Relaxed structures: GaAs0.6875Sb0.3125/In0.8125Al0.1875As on InP(001)

Each layer is strained to the substrate's lattice, and an alloy is one quasirandom cell.

A superlattice of the two layers (Al5As42Ga24In19Sb6), relaxed in r2SCAN:
96
Lattice="8.3226 0 0 0 8.3226 0 0 0 35.5286" pbc="T T T"
Ga 0.062 8.303 0.688
Ga 4.094 8.299 0.721
Ga 4.171 4.184 0.817
Ga 8.311 4.183 0.818
As 2.074 8.295 2.124
As 2.082 4.186 2.183
As 6.239 4.17 2.227
Sb 6.245 8.314 2.204
Ga 2.079 2.062 3.514
Ga 2.086 6.259 3.567
Ga 6.242 2.167 3.656
Ga 6.237 6.156 3.684
As 0.039 2.081 4.955
As 4.12 2.08 4.96
As 0.035 6.242 4.979
As 4.126 6.242 5.018
Ga 4.053 4.133 6.346
Ga 0.104 4.157 6.306
Ga 0.013 0.005 6.356
Ga 4.151 0.027 6.392
As 2.062 0.017 7.77
As 6.265 0.028 7.765
As 2.056 4.139 7.774
Sb 6.261 4.145 7.787
Ga 2.074 6.231 9.101
Ga 2 2.086 9.188
Ga 6.247 6.356 9.208
Ga 6.346 1.981 9.292
As 0.047 2.065 10.727
Sb 4.136 2.071 10.719
Sb 4.122 6.246 10.723
Sb 0.039 6.258 10.732
Ga 0.121 0.098 12.222
Ga 0.009 4.067 12.215
Ga 4.024 0.005 12.277
Ga 4.16 4.149 12.304
As 6.264 4.131 13.64
As 2.072 0.028 13.746
Sb 6.236 0.019 13.668
As 2.064 4.13 13.654
Ga 2.069 6.205 15.049
Ga 2.094 2.115 15.127
Ga 6.225 2.181 15.144
Ga 6.251 6.132 15.086
As 4.154 6.12 16.444
As 0.005 6.221 16.42
As 8.312 2.096 16.47
As 4.169 2.198 16.536
Al 4.164 4.193 17.998
In 8.317 4.18 18.038
In 4.186 8.29 17.956
In 8.289 8.299 18.021
As 2.192 4.171 19.447
As 6.129 4.27 19.511
As 2.103 8.319 19.524
As 6.208 8.215 19.628
In 6.197 2.115 21.042
In 2.13 2.11 21.052
In 2.12 6.218 21.069
Al 6.2 6.206 21.058
As 8.22 6.228 22.477
As 0.001 2.085 22.557
As 4.263 6.141 22.603
As 4.165 2.179 22.69
Al 4.177 4.179 24.11
In 8.31 4.178 24.108
In 4.176 8.301 24.114
In 8.306 8.299 24.107
As 2.185 4.175 25.564
As 6.139 4.163 25.584
As 6.233 0.001 25.704
As 2.088 8.316 25.683
In 2.125 2.123 27.227
In 6.204 2.12 27.223
In 2.123 6.206 27.223
In 6.202 6.205 27.219
As 8.319 6.226 28.734
As 8.312 2.095 28.757
As 4.18 2.182 28.89
As 4.167 6.144 28.866
Al 4.19 4.179 30.34
In 8.288 4.175 30.335
In 8.297 8.307 30.316
In 4.18 8.31 30.354
As 2.177 4.166 31.735
As 2.066 0.004 31.876
As 6.14 4.26 31.875
As 6.25 8.222 31.969
In 2.099 2.138 33.373
In 6.226 2.103 33.402
In 2.091 6.193 33.377
Al 6.227 6.216 33.404
As 4.241 6.218 34.892
As 8.24 6.197 34.867
As 0.015 2.123 34.958
As 4.147 2.104 34.99
